Relaxed structures from a DFT study of the aqueous equilibrium [MoF2(H2O)4]⁺ + F⁻ ⇌ [MoF3(H2O)3] + H2O

They can include metastable forms and fragments. Learned potentials proposed many of the starting structures.

A dissolved species (3 F, 6 H, 1 Mo and 3 O atoms, quartet), relaxed in B3LYP-D4 in a continuum of water:
13
pbc="F F F"
Mo 0.095 0.774 -0.221
F -1.076 2.324 0.282
F 0.291 1.406 -2.114
F 1.771 1.706 0.369
O -1.739 -0.326 -0.814
O -0.116 -0.005 1.844
O 1.261 -1.03 -0.77
H 0.705 -0.191 2.331
H 1.853 -1.395 -0.091
H -2.52 -0.218 -0.246
H -1.642 -1.284 -0.951
H -0.677 -0.79 1.963
H 1.794 -0.97 -1.582

A dissolved species (3 F, 6 H, 1 Mo and 3 O atoms, quartet), relaxed in B3LYP-D4 in a continuum of water:
13
pbc="F F F"
Mo 0.13 -0.321 -0.792
F -1.014 0.173 -2.364
F 0.046 -2.282 -1.204
F 1.833 -0.073 -1.823
O -1.719 -0.572 0.41
O 1.373 -0.799 0.982
O 0.181 1.834 -0.268
H -1.915 0.121 1.063
H 0.928 -0.794 1.846
H 0.412 2.057 0.65
H 2.189 -0.283 1.101
H -0.611 2.357 -0.477
H -1.832 -1.417 0.876

A dissolved species (3 F, 6 H, 1 Mo and 3 O atoms, quartet), relaxed in B3LYP-D4 in a continuum of water:
13
pbc="F F F"
Mo -0.481 0.005 0.72
F 0.015 1.04 2.366
F -0.907 -1.654 1.764
F -2.382 0.647 0.765
O 1.615 -0.708 0.588
O 0.053 1.799 -0.472
O -0.982 -1.092 -1.143
H 2.167 -0.327 -0.116
H 1.751 -1.67 0.541
H 0.792 2.341 -0.147
H 0.218 1.667 -1.421
H -1.621 -0.672 -1.744
H -0.239 -1.376 -1.702

A dissolved species (3 F, 6 H, 1 Mo and 3 O atoms, quartet), relaxed in B3LYP-D4 in a continuum of water:
13
pbc="F F F"
Mo 0.278 -0.209 0.789
F -0.65 0.054 2.55
F 1.99 0.574 1.48
F 0.788 -2.093 1.246
O -0.331 1.845 0.208
O 1.281 -0.483 -1.174
O -1.616 -1.005 -0.049
H 0.8 -1.011 -1.834
H -2.02 -0.506 -0.779
H 0.383 2.503 0.145
H -0.845 1.937 -0.612
H -1.61 -1.934 -0.335
H 1.552 0.329 -1.636

A dissolved species with 12 outer waters (3 F, 30 H, 1 Mo and 15 O atoms, quartet), relaxed in B3LYP-D4 in a continuum of water:
49
pbc="F F F"
Mo 1.657 -0.381 0.362
F 1.662 0.556 2.179
F 3.655 -0.19 0.181
F 1.845 -2.213 1.25
O 1.414 1.542 -0.659
O 1.608 -1.366 -1.571
O -0.491 -0.608 0.622
H 0.752 -1.297 -2.069
H -1.068 0.192 0.512
H 1.363 2.36 -0.084
H 0.602 1.572 -1.235
H -0.942 -1.364 0.149
H 2.331 -1.112 -2.213
O -0.795 -1.081 -2.785
H -0.872 -1.185 -3.745
H -0.944 -0.121 -2.597
O -1.614 -2.654 -0.658
H -0.874 -3.288 -0.475
H -1.433 -2.252 -1.536
O 3.502 1.986 -2.457
H 2.757 1.892 -1.82
H 3.19 2.622 -3.119
O 3.564 -0.626 -3.229
H 3.323 -0.715 -4.163
H 3.588 0.35 -3.055
O -0.314 2.261 2.61
H -0.893 1.921 3.336
H 0.403 1.586 2.508
O -1.906 1.686 0.515
H -2.818 1.619 0.833
H -1.361 2.007 1.287
O 0.476 -4.192 0.147
H 1.032 -3.482 0.556
H 1.024 -4.565 -0.56
O 1.228 3.738 0.847
H 0.793 4.457 0.364
H 0.59 3.47 1.543
O -1.629 -1.346 3.111
H -2.389 -1.753 2.635
H -1.055 -1.058 2.371
O -1.966 1.023 4.436
H -2.884 1.323 4.355
H -1.94 0.143 3.978
O -0.917 1.541 -2.004
H -1.432 1.698 -1.176
H -1.131 2.272 -2.603
O -3.516 -2.505 1.39
H -4.245 -1.921 1.13
H -2.929 -2.544 0.602

A dissolved species with 12 outer waters (3 F, 30 H, 1 Mo and 15 O atoms, quartet), relaxed in B3LYP-D4 in a continuum of water:
49
pbc="F F F"
Mo 0.679 -1.308 0.687
F -0.296 -0.941 2.436
F 2.266 -0.131 1.278
F 1.556 -2.98 1.468
O -0.317 0.394 -0.149
O 1.708 -1.733 -1.182
O -0.99 -2.51 0.008
H 1.29 -2.483 -1.671
H -1.798 -1.995 -0.287
H -0.025 1.317 0.071
H -0.514 0.409 -1.12
H -0.727 -3.092 -0.746
H 1.834 -0.976 -1.816
O -3.358 1.307 0.371
H -2.869 1.257 1.242
H -4.267 1.558 0.593
O 0.327 -3.955 -1.882
H 0.098 -4.453 -2.68
H 0.796 -4.58 -1.267
O 2.032 0.468 -2.685
H 2.705 0.516 -3.38
H 2.345 1.059 -1.941
O 2.713 1.876 -0.505
H 1.902 2.402 -0.326
H 2.652 1.144 0.149
O 1.572 -5.253 0.124
H 1.62 -4.426 0.668
H 2.493 -5.507 -0.036
O -0.674 0.741 -2.789
H 0.298 0.668 -2.952
H -1.091 0.046 -3.32
O 2.014 1.503 3.381
H 2.861 1.968 3.456
H 2.123 0.894 2.612
O -1.996 2.923 -1.449
H -2.529 2.392 -0.813
H -1.592 2.251 -2.034
O 0.263 3.017 0.146
H 0.061 3.216 1.09
H -0.557 3.178 -0.379
O -2.006 1.096 2.681
H -1.394 0.326 2.595
H -1.407 1.868 2.791
O -3.118 -1.154 -0.814
H -3.942 -1.638 -0.65
H -3.24 -0.274 -0.374
O -0.096 3.118 2.853
H -0.112 3.886 3.443
H 0.707 2.589 3.104
